Relaxed structures from a DFT study of a free-standing (111) film of 5 cation layers cut from polar orthorhombic (Pca21) Hf0.5Zr0.5O2; polar axis c, Hf and Zr in alternate planes, at +1.5% biaxial strain, with 1 × (OH⁻ added on the positive face and H⁺ added on the negative face) per 47 Å² cell

They can include metastable forms, forms that only their symmetry keeps from distorting, and reference structures, such as a clean host or a free molecule. Many lattices were held, and may come from another functional. Learned potentials proposed many of the starting structures, and made any amorphous part.

A film (2 H, 10 Hf, 41 O and 10 Zr atoms), relaxed in r2SCAN+rVV10:
63
Lattice="7.249 0 0 3.5946 6.4505 0 0 0 29.8" pbc="T T F"
H 6.109 5.443 6.991
O 6.259 4.652 7.515
O 0.925 0.253 8.173
O 8.915 5.898 8.261
O 3.709 2.481 8.38
Zr 3.577 5.107 8.935
Hf 5.294 1.377 9.147
Zr 1.891 1.729 9.117
O 7.004 2.586 9.109
Hf 7.32 4.703 9.207
O 3.456 0.271 9.81
O 9.209 3.798 9.87
O 5.193 4.673 10.097
O 6.557 0.066 10.363
O 4.747 2.074 11.044
O 1.654 1.467 11.142
O 7.368 4.67 11.449
Zr 3.556 0.457 11.91
Zr 5.456 3.766 11.947
Hf 8.983 3.431 12.043
Hf 7.322 0.252 12.204
O 3.415 4.573 12.227
O 7.113 2.314 12.697
O 5.54 5.869 12.835
O 5.293 0.188 12.944
O 2.956 2.082 13.201
O 8.364 4.124 13.975
O 5.271 3.508 14.061
O 7.377 0.261 14.409
Zr 7.162 2.508 14.803
Zr 9.07 5.797 14.884
Hf 5.345 5.443 14.967
O 3.447 0.153 15.074
Hf 3.681 2.294 15.077
O 3.465 4.351 15.612
O 5.536 1.469 15.738
O 1.663 2.2 15.827
O 6.596 4.14 16.114
O 4.756 6.122 16.9
O 8.909 5.571 16.995
O 3.732 2.313 17.303
Zr 3.522 4.549 17.703
Zr 1.848 1.366 17.779
Hf 5.341 1.073 17.922
O 7.066 2.19 17.97
Hf 7.303 4.363 17.983
O 7.077 6.385 18.528
O 9.139 3.514 18.625
O 5.295 4.183 18.725
O 10.24 6.178 19.046
O 4.711 1.755 19.826
O 1.683 1.198 19.859
O 7.369 4.401 20.236
Zr 3.546 0.103 20.707
Hf 8.886 3.029 20.692
Zr 5.422 3.525 20.651
Hf 7.158 0.005 20.932
O 3.369 4.119 20.951
O 7.029 2.13 21.379
O 5.364 5.566 21.426
O 8.879 6.248 21.651
O 2.759 1.703 22.041
H 3.242 2.014 22.809

A film (2 H, 10 Hf, 41 O and 10 Zr atoms), relaxed in r2SCAN+rVV10:
63
Lattice="7.249 0 0 3.5946 6.4505 0 0 0 29.8" pbc="T T F"
H 8.823 3.877 6.994
O 8.25 3.413 7.613
O 0.998 0.163 8.191
O 8.93 5.929 8.262
O 3.7 2.533 8.404
Zr 1.794 1.818 8.983
Zr 3.528 5.139 9.056
Hf 5.205 1.388 9.201
Hf 7.454 4.623 9.288
O 6.887 2.571 9.362
O 3.489 0.221 9.802
O 9.242 3.84 10.017
O 5.288 4.61 9.965
O 6.525 0.067 10.407
O 1.651 1.461 11.096
O 4.663 2.086 11.092
O 7.39 4.668 11.453
Zr 3.542 0.446 11.89
Zr 5.477 3.763 11.914
Hf 9.016 3.393 12.08
Hf 7.342 0.273 12.224
O 3.463 4.568 12.203
O 7.116 2.319 12.699
O 5.549 5.854 12.825
O 5.295 0.186 12.948
O 2.921 2.055 13.228
O 5.274 3.493 14.043
O 8.368 4.123 13.986
O 7.39 0.262 14.406
Zr 7.162 2.508 14.81
Zr 9.07 5.802 14.879
Hf 5.348 5.428 14.962
O 3.446 0.145 15.086
Hf 3.685 2.286 15.084
O 3.472 4.346 15.606
O 5.541 1.462 15.741
O 1.662 2.204 15.838
O 6.585 4.129 16.117
O 4.754 6.116 16.895
O 8.909 5.561 16.994
O 3.735 2.306 17.301
Zr 3.524 4.543 17.699
Zr 1.849 1.357 17.779
Hf 5.343 1.064 17.923
O 7.066 2.185 17.974
Hf 7.307 4.356 17.983
O 7.078 6.379 18.527
O 9.143 3.506 18.626
O 5.296 4.179 18.723
O 10.241 6.171 19.046
O 4.71 1.749 19.824
O 1.684 1.191 19.86
O 7.371 4.396 20.231
Zr 5.424 3.52 20.646
Zr 3.547 0.097 20.707
Hf 8.888 3.023 20.691
Hf 10.755 6.449 20.931
O 3.371 4.113 20.953
O 7.029 2.125 21.376
O 5.366 5.56 21.423
O 8.881 6.243 21.651
O 2.759 1.697 22.041
H 3.244 2.011 22.806

A film (2 H, 10 Hf, 41 O and 10 Zr atoms), relaxed in r2SCAN+rVV10:
63
Lattice="7.249 0 0 3.5946 6.4505 0 0 0 29.7" pbc="T T F"
H 5.905 5.404 6.996
O 5.883 4.674 7.624
O 0.848 0.342 8.074
O 8.894 5.806 8.142
O 3.763 2.473 8.279
Zr 3.707 5.047 8.763
Hf 5.352 1.313 9.041
Zr 1.932 1.741 9.023
O 7.006 2.618 9.015
Hf 7.346 4.69 9.137
O 3.471 0.262 9.691
O 9.258 3.771 9.775
O 5.157 4.724 10.095
O 6.558 0.031 10.247
O 4.771 2.051 10.925
O 1.672 1.438 11.036
O 7.388 4.642 11.309
Zr 3.573 0.436 11.803
Hf 9.004 3.403 11.941
Zr 5.468 3.722 11.866
Hf 7.34 0.205 12.077
O 3.421 4.545 12.177
O 7.131 2.282 12.584
O 5.573 5.837 12.74
O 5.306 0.164 12.834
O 2.98 2.052 13.093
O 8.362 4.099 13.861
O 5.29 3.472 13.962
O 0.148 0.235 14.296
Zr 7.18 2.471 14.693
Zr 9.094 5.766 14.771
Hf 5.365 5.416 14.862
O 3.466 0.125 14.976
Hf 3.7 2.26 14.976
O 3.48 4.322 15.502
O 5.556 1.435 15.632
O 1.681 2.172 15.719
O 6.609 4.107 16.01
O 4.768 6.094 16.792
O 8.926 5.538 16.884
O 3.75 2.283 17.194
Zr 3.537 4.518 17.593
Zr 1.865 1.335 17.673
Hf 5.359 1.04 17.816
O 7.082 2.158 17.867
Hf 7.318 4.331 17.875
O 7.093 6.354 18.42
O 9.156 3.482 18.518
O 5.309 4.153 18.618
O 10.252 6.145 18.94
O 4.725 1.723 19.719
O 1.699 1.166 19.752
O 7.385 4.37 20.129
Zr 5.437 3.493 20.541
Zr 3.561 0.07 20.602
Hf 8.902 2.997 20.585
O 3.384 4.087 20.845
Hf 10.767 6.423 20.826
O 7.044 2.097 21.272
O 5.379 5.534 21.318
O 8.894 6.217 21.548
O 2.773 1.67 21.935
H 3.255 1.983 22.704
